Relaxed structures from a DFT study of Cu on Mo's site in free-standing monolayer 2H-MoSe2

They can include metastable forms and reference structures, such as a clean host or a free molecule. Learned potentials proposed many of the starting structures, and made any amorphous part.

A slab (CuMo35Se72, charge -2, net moment 1 μB), relaxed in HSE06:
108
Lattice="19.6876 0 0 -9.8438 17.05 0 0 0 19" pbc="T T F"
Se 8.053 16.016 7.713
Se 4.901 10.4 7.85
Se 3.246 13.241 7.838
Se 6.504 13.207 7.8
Se 1.613 16.094 7.85
Se 4.846 16.078 7.799
Se 6.546 1.892 7.904
Se 9.834 1.894 7.872
Se 13.121 1.893 7.851
Se 16.435 1.906 7.857
Se 4.912 4.723 7.904
Se 8.196 4.732 7.88
Se 11.485 4.737 7.864
Se 14.776 4.743 7.862
Se -1.628 4.785 7.863
Se 1.642 4.758 7.899
Se -3.277 7.592 7.863
Se 0.003 7.59 7.88
Se 3.277 7.577 7.878
Se 6.557 7.569 7.872
Se 9.845 7.577 7.864
Se 13.129 7.58 7.861
Se -4.908 10.416 7.863
Se -1.639 10.421 7.865
Se 1.629 10.413 7.86
Se 8.2 10.416 7.851
Se 11.496 10.424 7.862
Se -6.514 13.247 7.863
Se -3.269 13.258 7.88
Se -0.011 13.254 7.86
Se 9.869 13.279 7.857
Se -4.903 16.093 7.899
Se -1.644 16.099 7.878
Se -0.002 1.89 8.01
Se 3.25 1.876 7.974
Se -8.208 16.103 8.01
Mo 8.126 14.171 9.422
Mo 6.492 17.001 9.422
Mo 8.205 2.84 9.533
Mo 11.485 2.839 9.508
Mo 14.763 2.838 9.495
Mo -1.677 2.957 9.548
Mo -3.278 5.712 9.517
Mo 0.003 5.719 9.546
Mo 3.282 5.709 9.548
Mo 6.562 5.686 9.533
Mo 9.846 5.684 9.516
Mo 13.129 5.686 9.509
Mo -4.917 8.528 9.513
Mo -1.642 8.539 9.521
Mo 1.641 8.539 9.525
Mo 4.917 8.527 9.518
Mo 8.201 8.526 9.508
Mo 11.489 8.527 9.509
Mo 6.534 11.349 9.491
Mo -6.535 11.355 9.518
Mo -3.27 11.359 9.521
Mo -0.002 11.366 9.516
Mo 3.267 11.359 9.503
Mo 9.84 11.366 9.495
Mo -8.122 14.119 9.549
Mo -4.889 14.193 9.547
Mo -1.628 14.201 9.526
Mo 1.627 14.199 9.503
Mo 4.888 14.189 9.467
Mo -3.258 17.038 9.548
Mo 0 17.045 9.518
Mo 3.252 17.034 9.491
Mo 4.926 2.844 9.571
Mo 1.643 2.948 9.607
Mo -6.469 16.998 9.607
Cu 0.476 0.274 9.743
Se 8.278 16.146 10.943
Se 16.405 1.837 11.119
Se 13.132 1.882 11.144
Se 8.196 10.431 11.144
Se 3.277 13.258 11.143
Se 6.54 13.261 11.124
Se 9.794 13.288 11.119
Se 4.91 16.083 11.124
Se 3.282 1.895 11.222
Se 6.581 1.891 11.197
Se 9.858 1.892 11.168
Se 8.213 4.741 11.174
Se 11.492 4.734 11.157
Se 14.769 4.725 11.152
Se -1.659 4.803 11.212
Se 1.647 4.824 11.233
Se 4.928 4.753 11.197
Se -3.286 7.593 11.17
Se -0.003 7.613 11.182
Se 3.286 7.607 11.183
Se 6.567 7.591 11.168
Se 9.846 7.585 11.157
Se 13.126 7.578 11.158
Se -4.911 10.407 11.17
Se -1.634 10.423 11.173
Se 1.641 10.432 11.169
Se 4.914 10.426 11.158
Se 11.477 10.427 11.152
Se -6.514 13.211 11.212
Se -3.252 13.241 11.182
Se 0.011 13.255 11.169
Se -4.842 16.064 11.233
Se -1.613 16.092 11.183
Se 1.643 16.092 11.158
Se -0.012 2.063 11.286
Se -8.063 16.008 11.287

A slab (CuMo35Se72, charge -2, net moment 3 μB), relaxed in HSE06:
108
Lattice="19.6876 0 0 -9.8438 17.05 0 0 0 19" pbc="T T F"
Se -0.016 2.088 7.712
Se -8.114 16.015 7.742
Se 3.283 1.892 7.779
Se 6.578 1.891 7.806
Se 9.86 1.891 7.831
Se 13.145 1.88 7.849
Se 8.214 4.738 7.828
Se 11.497 4.73 7.842
Se 14.778 4.722 7.843
Se -1.655 4.84 7.769
Se 1.651 4.827 7.772
Se 4.928 4.752 7.806
Se -3.287 7.603 7.83
Se 0.001 7.626 7.815
Se 3.288 7.61 7.818
Se 6.568 7.586 7.835
Se 9.849 7.579 7.844
Se 13.13 7.573 7.842
Se -4.912 10.411 7.83
Se -1.637 10.431 7.826
Se 1.641 10.436 7.831
Se 4.916 10.425 7.841
Se -6.53 13.215 7.798
Se -3.263 13.247 7.821
Se 0.006 13.259 7.83
Se -4.868 16.072 7.777
Se -1.623 16.095 7.818
Se 1.642 16.092 7.841
Se 16.441 1.821 7.895
Se 8.197 10.422 7.859
Se 11.483 10.416 7.851
Se 3.277 13.255 7.854
Se 6.551 13.258 7.879
Se 9.802 13.257 7.874
Se 4.906 16.068 7.861
Se 8.266 16.126 8.031
Cu 0.405 0.281 9.262
Mo 4.924 2.843 9.435
Mo 1.656 2.948 9.397
Mo -1.638 3.008 9.438
Mo -6.501 17.006 9.403
Mo 8.208 2.837 9.469
Mo 11.493 2.833 9.488
Mo 14.777 2.834 9.497
Mo -3.275 5.716 9.479
Mo -0.001 5.735 9.452
Mo 3.285 5.714 9.455
Mo 6.563 5.682 9.47
Mo 9.85 5.678 9.485
Mo 13.138 5.679 9.489
Mo -4.917 8.531 9.487
Mo -1.64 8.547 9.478
Mo 1.643 8.545 9.475
Mo 4.918 8.527 9.484
Mo 8.204 8.517 9.494
Mo 11.493 8.516 9.493
Mo 6.533 11.345 9.509
Mo -6.534 11.353 9.485
Mo -3.273 11.363 9.48
Mo -0.003 11.371 9.484
Mo 3.269 11.358 9.496
Mo 9.845 11.351 9.508
Mo 11.535 14.115 9.462
Mo -4.903 14.197 9.458
Mo -1.634 14.204 9.475
Mo 1.627 14.199 9.494
Mo 4.888 14.189 9.529
Mo -3.269 17.04 9.455
Mo -0.003 17.046 9.48
Mo 3.262 17.033 9.503
Mo 8.161 14.134 9.577
Mo 6.491 16.95 9.568
Se -0.011 1.92 11
Se 3.25 1.879 11.039
Se -8.246 16.104 10.99
Se 6.547 1.892 11.099
Se 9.84 1.892 11.127
Se 13.137 1.891 11.143
Se 16.474 1.886 11.109
Se 4.912 4.723 11.1
Se 8.199 4.728 11.121
Se 11.492 4.73 11.133
Se 14.787 4.734 11.134
Se -1.623 4.808 11.144
Se 1.641 4.765 11.099
Se -3.276 7.596 11.134
Se 0.005 7.601 11.121
Se 3.278 7.581 11.124
Se 6.558 7.565 11.13
Se 9.848 7.569 11.138
Se 13.135 7.572 11.139
Se -4.907 10.418 11.14
Se -1.64 10.427 11.135
Se 1.629 10.419 11.139
Se 11.502 10.412 11.141
Se -6.527 13.248 11.138
Se -3.277 13.263 11.121
Se -0.013 13.259 11.139
Se -4.921 16.098 11.102
Se -1.649 16.102 11.121
Se 1.617 16.096 11.143
Se 4.902 10.4 11.152
Se 8.198 10.407 11.15
Se 3.247 13.24 11.159
Se 6.513 13.208 11.195
Se 9.874 13.249 11.161
Se 4.845 16.067 11.202
Se 8.051 16.006 11.288

A slab (CuMo35Se72, charge -2, net moment 5 μB), relaxed in HSE06:
108
Lattice="19.6876 0 0 -9.8438 17.05 0 0 0 19" pbc="T T F"
Se -0.019 2.055 7.705
Se -1.657 4.84 7.74
Se 1.648 4.824 7.746
Se -6.48 13.194 7.74
Se -8.073 16.005 7.705
Se -4.842 16.065 7.746
Se 3.282 1.894 7.759
Se 6.583 1.893 7.781
Se 9.861 1.894 7.812
Se 13.142 1.881 7.838
Se 8.217 4.744 7.805
Se 11.496 4.734 7.825
Se 14.773 4.721 7.828
Se 4.931 4.754 7.781
Se -3.288 7.598 7.809
Se 0 7.622 7.792
Se 3.287 7.605 7.794
Se 6.571 7.593 7.812
Se 9.848 7.589 7.824
Se 13.126 7.578 7.821
Se -4.908 10.403 7.809
Se -1.633 10.423 7.801
Se 1.639 10.43 7.807
Se 4.912 10.422 7.824
Se 8.2 10.44 7.838
Se 11.475 10.433 7.828
Se -3.243 13.239 7.792
Se 0.009 13.253 7.807
Se 3.263 13.25 7.837
Se 6.511 13.25 7.847
Se -1.614 16.094 7.794
Se 1.638 16.092 7.825
Se 4.887 16.063 7.847
Se 16.434 1.819 7.895
Se 9.793 13.322 7.894
Se 8.248 16.128 8.045
Cu 0.411 0.237 9.23
Mo 4.929 2.845 9.409
Mo 8.208 2.842 9.446
Mo 1.643 2.949 9.375
Mo -1.637 3.024 9.422
Mo 0 5.732 9.429
Mo 3.283 5.709 9.429
Mo 6.566 5.687 9.446
Mo -8.043 14.12 9.422
Mo -4.88 14.183 9.429
Mo -6.469 16.998 9.375
Mo -3.258 17.039 9.429
Mo 11.49 2.838 9.473
Mo 14.768 2.84 9.487
Mo -3.273 5.714 9.459
Mo 9.849 5.686 9.465
Mo 13.135 5.687 9.472
Mo -4.917 8.527 9.466
Mo -1.64 8.543 9.455
Mo 1.642 8.54 9.451
Mo 4.917 8.522 9.461
Mo 8.203 8.531 9.472
Mo 11.492 8.531 9.471
Mo 6.53 11.347 9.492
Mo -6.531 11.357 9.459
Mo -3.265 11.358 9.455
Mo -0.004 11.364 9.461
Mo 3.259 11.353 9.477
Mo 9.843 11.369 9.487
Mo -1.626 14.201 9.451
Mo 1.618 14.196 9.477
Mo 4.864 14.175 9.519
Mo -0.005 17.047 9.461
Mo 3.248 17.032 9.492
Mo 8.054 14.157 9.573
Mo 6.444 16.945 9.573
Se -0.012 1.894 10.967
Se 3.251 1.877 11.006
Se -8.209 16.092 10.967
Se 6.548 1.893 11.074
Se 9.836 1.896 11.108
Se 13.129 1.894 11.131
Se 16.473 1.898 11.097
Se 4.913 4.724 11.074
Se 8.198 4.733 11.099
Se 11.489 4.738 11.115
Se 14.783 4.741 11.119
Se -1.622 4.813 11.132
Se 1.64 4.762 11.077
Se -3.276 7.595 11.113
Se 0.005 7.597 11.097
Se 3.276 7.574 11.1
Se 6.56 7.57 11.108
Se 9.847 7.58 11.115
Se 13.131 7.581 11.12
Se -4.904 10.416 11.113
Se -1.638 10.42 11.114
Se 1.624 10.41 11.119
Se 4.896 10.391 11.128
Se 8.205 10.423 11.131
Se 11.498 10.431 11.118
Se -6.486 13.238 11.132
Se 3.226 13.229 11.146
Se -3.262 13.256 11.097
Se -0.017 13.251 11.119
Se 9.88 13.317 11.097
Se -4.9 16.089 11.077
Se -1.646 16.1 11.1
Se 1.603 16.094 11.129
Se 6.466 13.186 11.205
Se 4.809 16.056 11.205
Se 8.01 15.991 11.295

A slab (CuMo35Se72, charge -2, net moment 1 μB), relaxed in HSE06:
108
Lattice="19.6876 0 0 -9.8438 17.05 0 0 0 19" pbc="T T F"
Se 0.002 2.085 7.718
Se -8.09 16.019 7.738
Se 3.276 1.889 7.798
Se 6.577 1.89 7.813
Se 9.858 1.89 7.839
Se 8.212 4.737 7.834
Se 11.494 4.73 7.848
Se -1.655 4.811 7.794
Se 1.651 4.846 7.766
Se 4.926 4.753 7.811
Se -3.287 7.595 7.837
Se -0.004 7.622 7.823
Se 3.286 7.614 7.824
Se 6.565 7.587 7.839
Se 9.846 7.579 7.847
Se 13.128 7.572 7.847
Se -4.913 10.408 7.835
Se -1.638 10.427 7.833
Se 1.638 10.435 7.837
Se 4.91 10.424 7.844
Se -6.528 13.217 7.8
Se -3.26 13.243 7.827
Se 0.006 13.257 7.838
Se -4.848 16.063 7.772
Se -1.618 16.093 7.828
Se 1.642 16.092 7.848
Se 16.425 1.827 7.891
Se 13.139 1.881 7.858
Se 14.774 4.72 7.852
Se 8.192 10.421 7.858
Se 11.48 10.418 7.852
Se 3.273 13.256 7.859
Se 6.538 13.251 7.875
Se 9.799 13.262 7.87
Se 4.911 16.076 7.878
Se 8.251 16.119 8.029
Cu 0.427 0.282 9.261
Mo 4.926 2.846 9.44
Mo 1.647 2.989 9.404
Mo -6.468 16.983 9.406
Mo 8.206 2.836 9.476
Mo 11.489 2.835 9.497
Mo 14.774 2.832 9.508
Mo -1.656 2.963 9.455
Mo -3.278 5.711 9.488
Mo 0.005 5.73 9.461
Mo 3.283 5.719 9.461
Mo 6.56 5.684 9.475
Mo 9.848 5.68 9.49
Mo 13.134 5.679 9.496
Mo -4.918 8.527 9.493
Mo -1.643 8.543 9.485
Mo 1.639 8.544 9.481
Mo 4.917 8.53 9.488
Mo 8.201 8.519 9.496
Mo 11.49 8.518 9.495
Mo 6.529 11.343 9.511
Mo -6.537 11.355 9.487
Mo -3.274 11.359 9.486
Mo -0.005 11.369 9.491
Mo 3.266 11.359 9.501
Mo 9.838 11.354 9.505
Mo 11.534 14.114 9.458
Mo -4.898 14.197 9.463
Mo -1.633 14.202 9.483
Mo 1.626 14.199 9.502
Mo 4.887 14.187 9.532
Mo -3.266 17.037 9.463
Mo 0 17.045 9.489
Mo 3.257 17.034 9.511
Mo 8.144 14.141 9.567
Mo 6.505 16.976 9.575
Se 0.012 1.913 10.996
Se 3.245 1.874 11.03
Se -8.243 16.107 10.993
Se 6.545 1.892 11.106
Se 9.837 1.893 11.136
Se 16.454 1.888 11.137
Se 4.911 4.725 11.106
Se 8.197 4.729 11.126
Se 11.488 4.733 11.141
Se 14.781 4.735 11.143
Se -1.626 4.79 11.142
Se 1.644 4.783 11.12
Se -3.278 7.592 11.142
Se 0.001 7.599 11.128
Se 3.278 7.586 11.13
Se 6.557 7.568 11.134
Se 9.845 7.572 11.141
Se 13.13 7.574 11.144
Se -4.912 10.417 11.143
Se -1.642 10.424 11.142
Se 1.627 10.418 11.146
Se 11.496 10.417 11.14
Se -6.532 13.25 11.137
Se -3.277 13.258 11.127
Se -0.013 13.256 11.146
Se 9.867 13.258 11.15
Se -4.907 16.088 11.119
Se -1.645 16.1 11.129
Se 13.129 1.89 11.153
Se 4.9 10.402 11.156
Se 8.196 10.409 11.151
Se 3.247 13.241 11.165
Se 6.51 13.207 11.197
Se 1.617 16.094 11.154
Se 4.852 16.072 11.198
Se 8.055 16.004 11.282

A slab (CuMo35Se72, charge +2, net moment 3 μB), relaxed in HSE06:
108
Lattice="19.6876 0 0 -9.8438 17.05 0 0 0 19" pbc="T T F"
Se 6.56 1.896 7.846
Se 9.846 1.895 7.844
Se 13.131 1.896 7.846
Se 0.002 2.038 7.847
Se 4.927 4.733 7.846
Se 8.205 4.729 7.848
Se 11.486 4.729 7.848
Se 14.764 4.733 7.846
Se -1.649 4.806 7.83
Se 1.652 4.806 7.83
Se -3.287 7.592 7.847
Se 0.002 7.61 7.845
Se 3.29 7.592 7.846
Se 6.565 7.567 7.844
Se 9.846 7.561 7.846
Se 13.126 7.567 7.844
Se -4.919 10.412 7.845
Se -1.64 10.43 7.846
Se 1.643 10.43 7.846
Se 4.922 10.412 7.845
Se 8.2 10.392 7.847
Se 11.491 10.391 7.847
Se -6.542 13.232 7.83
Se 6.547 13.232 7.829
Se 9.846 13.212 7.844
Se -3.277 13.259 7.85
Se 0.002 13.267 7.846
Se 3.281 13.26 7.85
Se -4.907 16.087 7.834
Se 4.911 16.088 7.834
Se 3.261 1.889 7.858
Se 16.431 1.888 7.858
Se -8.206 16.067 7.89
Se -1.64 16.107 7.85
Se 1.644 16.107 7.85
Se 8.21 16.066 7.89
Mo 6.553 0.003 9.5
Mo 9.846 0.008 9.5
Mo 13.139 0.002 9.5
Cu 0.002 0.194 9.498
Mo 4.919 2.84 9.5
Mo 8.204 2.834 9.5
Mo 11.487 2.834 9.5
Mo 14.773 2.84 9.5
Mo -1.644 2.946 9.499
Mo 1.648 2.945 9.499
Mo -3.287 5.697 9.5
Mo 0.002 5.718 9.5
Mo 3.291 5.697 9.5
Mo 6.562 5.677 9.5
Mo 9.846 5.672 9.5
Mo 13.129 5.677 9.5
Mo -1.643 8.539 9.5
Mo 1.646 8.539 9.5
Mo 4.931 8.522 9.5
Mo 8.203 8.505 9.5
Mo 11.488 8.505 9.5
Mo 14.76 8.522 9.5
Mo 9.846 11.329 9.5
Mo -3.283 11.365 9.5
Mo 0.002 11.375 9.5
Mo 3.287 11.365 9.5
Mo 6.56 11.351 9.5
Mo 13.131 11.351 9.5
Mo 8.186 14.117 9.5
Mo 11.506 14.117 9.5
Mo -4.925 14.206 9.5
Mo -1.638 14.211 9.5
Mo 1.642 14.211 9.5
Mo 4.93 14.206 9.5
Mo -6.526 17.011 9.5
Mo 6.529 17.011 9.5
Se 3.261 1.889 11.141
Se 16.431 1.889 11.141
Se 0.002 2.036 11.149
Se -8.206 16.066 11.11
Se -1.64 16.107 11.15
Se 1.644 16.107 11.15
Se 8.21 16.066 11.11
Se 6.56 1.896 11.154
Se 9.846 1.895 11.156
Se 13.132 1.896 11.154
Se 4.927 4.733 11.154
Se 8.205 4.729 11.152
Se 11.486 4.729 11.152
Se 14.765 4.733 11.154
Se -1.648 4.806 11.169
Se 1.652 4.806 11.169
Se -3.286 7.592 11.153
Se 0.002 7.609 11.154
Se 3.29 7.592 11.153
Se 6.565 7.566 11.155
Se 9.846 7.561 11.154
Se 13.126 7.566 11.156
Se -4.919 10.412 11.155
Se -1.64 10.43 11.154
Se 1.643 10.43 11.154
Se 4.922 10.412 11.155
Se 8.2 10.392 11.153
Se 11.491 10.391 11.154
Se -6.542 13.232 11.171
Se 6.547 13.232 11.171
Se 9.846 13.212 11.156
Se -3.277 13.259 11.15
Se 0.002 13.267 11.154
Se 3.281 13.26 11.15
Se -4.907 16.087 11.166
Se 4.911 16.088 11.166

A slab (CuMo35Se72, charge +2, net moment 1 μB), relaxed in HSE06:
108
Lattice="19.6876 0 0 -9.8438 17.05 0 0 0 19" pbc="T T F"
Se 7.988 15.979 7.671
Se 13.115 1.905 7.85
Se 16.435 1.917 7.836
Se 8.207 10.405 7.85
Se 3.242 13.238 7.845
Se 6.498 13.19 7.798
Se 9.878 13.274 7.837
Se 4.827 16.082 7.797
Se 6.552 1.903 7.918
Se 9.834 1.901 7.879
Se 1.65 4.739 7.932
Se 4.924 4.723 7.918
Se 8.201 4.735 7.889
Se 11.483 4.742 7.871
Se 14.769 4.748 7.867
Se -1.627 4.776 7.893
Se -3.28 7.582 7.886
Se 0.003 7.579 7.902
Se 3.282 7.568 7.896
Se 6.564 7.566 7.879
Se 9.848 7.573 7.871
Se 13.127 7.579 7.871
Se -4.918 10.418 7.886
Se -1.644 10.417 7.887
Se 1.629 10.408 7.879
Se 4.907 10.394 7.862
Se 11.496 10.416 7.867
Se -6.521 13.253 7.893
Se -3.279 13.264 7.902
Se -0.016 13.257 7.879
Se -4.915 16.11 7.932
Se -1.649 16.108 7.896
Se 1.611 16.102 7.862
Se 0.003 1.868 8.05
Se 3.262 1.883 7.993
Se -8.225 16.117 8.049
Mo 8.138 14.179 9.398
Mo 6.505 17.007 9.396
Mo 9.845 0.008 9.533
Mo 13.109 0.004 9.498
Mo 8.212 2.846 9.55
Mo 11.488 2.844 9.52
Mo 14.767 2.837 9.498
Mo 6.571 5.688 9.55
Mo 9.849 5.686 9.529
Mo 13.127 5.685 9.523
Mo 16.403 5.686 9.539
Mo -1.643 8.529 9.544
Mo 1.645 8.528 9.547
Mo 4.93 8.522 9.533
Mo 8.207 8.527 9.52
Mo 11.487 8.526 9.524
Mo 14.759 8.521 9.534
Mo -3.279 11.362 9.545
Mo -0.002 11.365 9.536
Mo 3.276 11.361 9.516
Mo 6.558 11.351 9.498
Mo 9.841 11.37 9.499
Mo 13.125 11.362 9.539
Mo -1.636 14.21 9.547
Mo 1.634 14.206 9.516
Mo 4.9 14.195 9.467
Mo 6.578 0.006 9.57
Mo 4.933 2.848 9.597
Mo -1.65 2.915 9.56
Mo 0.004 5.697 9.572
Mo 3.295 5.694 9.57
Mo -8.145 14.163 9.56
Mo -4.908 14.205 9.572
Mo 1.652 2.914 9.651
Mo -6.494 17.024 9.651
Cu 0.328 0.189 9.828
Se 8.233 16.12 10.993
Se 16.409 1.843 11.125
Se 6.553 13.267 11.116
Se 9.801 13.289 11.126
Se 4.923 16.091 11.116
Se 6.597 1.903 11.225
Se 9.864 1.9 11.189
Se 13.134 1.892 11.16
Se 8.222 4.747 11.196
Se 11.49 4.736 11.176
Se 14.756 4.718 11.173
Se -1.662 4.784 11.226
Se 4.947 4.761 11.225
Se -3.293 7.582 11.191
Se -0.001 7.605 11.207
Se 3.297 7.605 11.204
Se 6.577 7.592 11.189
Se 9.846 7.582 11.177
Se 13.118 7.573 11.182
Se -4.923 10.407 11.191
Se -1.638 10.421 11.196
Se 1.647 10.431 11.187
Se 4.927 10.428 11.17
Se 8.205 10.429 11.16
Se 11.464 10.42 11.173
Se -6.532 13.219 11.226
Se -3.258 13.246 11.207
Se 0.013 13.261 11.187
Se 3.286 13.264 11.155
Se -1.61 16.102 11.204
Se 1.651 16.103 11.17
Se 3.313 1.913 11.282
Se -0.001 2.083 11.329
Se 1.663 4.825 11.26
Se -8.041 16.008 11.329
Se -4.834 16.077 11.259

A slab (CuMo35Se72, charge +1, net moment 4 μB), relaxed in HSE06:
108
Lattice="19.6876 0 0 -9.8438 17.05 0 0 0 19" pbc="T T F"
Se 6.579 1.897 7.849
Se 9.855 1.894 7.847
Se 13.139 1.891 7.848
Se 4.938 4.748 7.848
Se 8.216 4.734 7.848
Se 11.496 4.73 7.849
Se 14.776 4.726 7.848
Se -1.634 4.779 7.836
Se 1.66 4.793 7.829
Se -3.282 7.585 7.849
Se 0.002 7.598 7.848
Se 3.289 7.592 7.845
Se 6.57 7.573 7.847
Se 9.852 7.568 7.848
Se 13.132 7.568 7.847
Se -4.923 10.418 7.849
Se -1.645 10.426 7.847
Se 1.635 10.423 7.847
Se 4.914 10.406 7.845
Se 8.201 10.4 7.848
Se 11.491 10.404 7.849
Se 3.265 13.25 7.848
Se 6.523 13.216 7.829
Se -6.556 13.257 7.832
Se -0.008 13.262 7.847
Se -4.915 16.1 7.832
Se -1.64 16.105 7.848
Se 1.634 16.1 7.849
Se 4.888 16.076 7.835
Se 3.304 1.912 7.851
Se 16.444 1.873 7.866
Se 0.037 1.982 7.864
Se 9.84 13.233 7.851
Se -3.286 13.264 7.853
Se 8.147 16.027 7.864
Se -8.244 16.127 7.914
Mo 3.339 0.016 9.5
Mo 6.563 -0.001 9.5
Mo 9.844 0.003 9.5
Cu 19.457 0.133 9.5
Mo 8.219 2.84 9.5
Mo 11.498 2.834 9.5
Mo 14.783 2.832 9.5
Mo -1.608 2.916 9.5
Mo 1.703 2.937 9.5
Mo 4.945 2.855 9.5
Mo -3.277 5.688 9.5
Mo 0.008 5.706 9.5
Mo 3.296 5.706 9.5
Mo 6.576 5.685 9.5
Mo 9.856 5.677 9.5
Mo 13.138 5.676 9.5
Mo -1.642 8.535 9.5
Mo 1.645 8.534 9.5
Mo 4.927 8.522 9.5
Mo 8.209 8.513 9.5
Mo 11.494 8.512 9.5
Mo 14.764 8.524 9.5
Mo 6.55 11.343 9.5
Mo 9.844 11.341 9.5
Mo -6.561 11.367 9.5
Mo -3.285 11.367 9.5
Mo -0.005 11.37 9.5
Mo 3.276 11.359 9.5
Mo 8.152 14.107 9.5
Mo -4.935 14.216 9.5
Mo -1.643 14.212 9.5
Mo 1.632 14.205 9.5
Mo 4.906 14.191 9.5
Mo 11.5 14.15 9.5
Mo 3.28 17.044 9.5
Mo 6.514 16.985 9.5
Se 3.304 1.912 11.149
Se 16.444 1.873 11.133
Se 0.038 1.982 11.136
Se 9.84 13.233 11.149
Se -3.286 13.264 11.147
Se 8.147 16.027 11.136
Se -8.244 16.127 11.087
Se 6.579 1.897 11.151
Se 9.855 1.894 11.153
Se 13.139 1.891 11.152
Se 4.939 4.748 11.152
Se 8.216 4.734 11.152
Se 11.496 4.73 11.15
Se 14.776 4.726 11.152
Se -1.634 4.779 11.164
Se 1.66 4.793 11.171
Se -3.282 7.585 11.151
Se 0.002 7.598 11.152
Se 3.289 7.592 11.155
Se 6.57 7.574 11.153
Se 9.852 7.568 11.152
Se 13.132 7.568 11.153
Se -4.923 10.418 11.151
Se -1.645 10.426 11.153
Se 1.635 10.423 11.153
Se 4.914 10.406 11.155
Se 8.201 10.4 11.152
Se 11.491 10.404 11.151
Se 3.265 13.25 11.152
Se 6.523 13.217 11.171
Se -6.556 13.257 11.168
Se -0.007 13.262 11.153
Se -4.915 16.099 11.168
Se -1.64 16.105 11.151
Se 1.634 16.1 11.151
Se 4.888 16.076 11.164

A slab (CuMo35Se72, charge +1, net moment 2 μB), relaxed in HSE06:
108
Lattice="19.6876 0 0 -9.8438 17.05 0 0 0 19" pbc="T T F"
Se 8.055 16.015 7.742
Se 13.105 1.9 7.845
Se 16.415 1.936 7.834
Se 8.2 10.397 7.847
Se 3.259 13.248 7.845
Se 6.518 13.207 7.794
Se 9.883 13.242 7.839
Se 4.849 16.088 7.792
Se 6.544 1.896 7.902
Se 9.828 1.896 7.871
Se 4.915 4.719 7.902
Se 8.193 4.729 7.88
Se 11.475 4.737 7.862
Se 14.76 4.75 7.857
Se -1.633 4.78 7.872
Se 1.647 4.758 7.901
Se -3.281 7.589 7.865
Se 0.003 7.588 7.882
Se 3.281 7.575 7.883
Se 6.557 7.562 7.871
Se 9.841 7.567 7.862
Se 13.123 7.576 7.859
Se -4.914 10.414 7.866
Se -1.64 10.421 7.871
Se 1.635 10.415 7.867
Se 4.911 10.4 7.855
Se 11.494 10.405 7.859
Se -6.526 13.247 7.874
Se -3.274 13.26 7.883
Se -0.008 13.259 7.867
Se -4.906 16.098 7.903
Se -1.645 16.105 7.883
Se 1.618 16.102 7.855
Se -0.002 1.928 7.967
Se 3.249 1.876 7.964
Se -8.192 16.087 7.971
Mo 8.167 14.16 9.419
Mo 6.507 17.034 9.409
Mo 9.845 0.003 9.523
Mo 13.114 0 9.492
Mo 8.2 2.84 9.537
Mo 11.479 2.841 9.511
Mo 14.752 2.84 9.492
Mo -1.682 2.92 9.54
Mo -3.288 5.701 9.519
Mo 0.002 5.707 9.546
Mo 6.56 5.681 9.537
Mo 9.84 5.68 9.519
Mo 13.12 5.684 9.511
Mo -1.644 8.533 9.526
Mo 1.643 8.534 9.531
Mo 4.925 8.525 9.523
Mo 8.201 8.518 9.512
Mo 11.484 8.517 9.512
Mo 14.762 8.522 9.516
Mo -6.552 11.351 9.521
Mo -3.277 11.36 9.526
Mo 0.001 11.368 9.522
Mo 3.28 11.364 9.508
Mo 6.557 11.356 9.492
Mo 9.838 11.351 9.496
Mo 11.525 14.131 9.545
Mo -4.904 14.199 9.548
Mo -1.633 14.206 9.531
Mo 1.638 14.208 9.508
Mo 4.917 14.205 9.472
Mo 6.575 -0.002 9.551
Mo 4.919 2.84 9.572
Mo 1.627 2.926 9.601
Mo 3.288 5.697 9.551
Mo -6.503 16.996 9.602
Cu 0.378 0.226 9.733
Se 8.302 16.155 10.969
Se 16.393 1.868 11.126
Se 3.293 13.268 11.145
Se 6.564 13.275 11.128
Se 9.814 13.253 11.134
Se 4.94 16.098 11.125
Se 3.279 1.894 11.232
Se 6.577 1.895 11.205
Se 9.853 1.895 11.176
Se 13.124 1.889 11.151
Se 4.931 4.748 11.205
Se 8.21 4.739 11.182
Se 11.484 4.734 11.165
Se 14.754 4.728 11.157
Se -1.666 4.793 11.199
Se 1.651 4.817 11.23
Se -3.292 7.588 11.174
Se -0.003 7.607 11.187
Se 3.29 7.604 11.188
Se 6.568 7.584 11.176
Se 9.843 7.576 11.166
Se 13.119 7.572 11.166
Se -4.918 10.405 11.174
Se -1.636 10.422 11.178
Se 1.647 10.433 11.174
Se 4.927 10.43 11.161
Se 8.197 10.417 11.152
Se 11.474 10.409 11.16
Se -6.529 13.211 11.202
Se -3.26 13.244 11.187
Se 0.014 13.261 11.174
Se -4.851 16.072 11.231
Se -1.616 16.098 11.188
Se 1.653 16.102 11.16
Se -0.023 2.061 11.258
Se -8.079 16.002 11.258
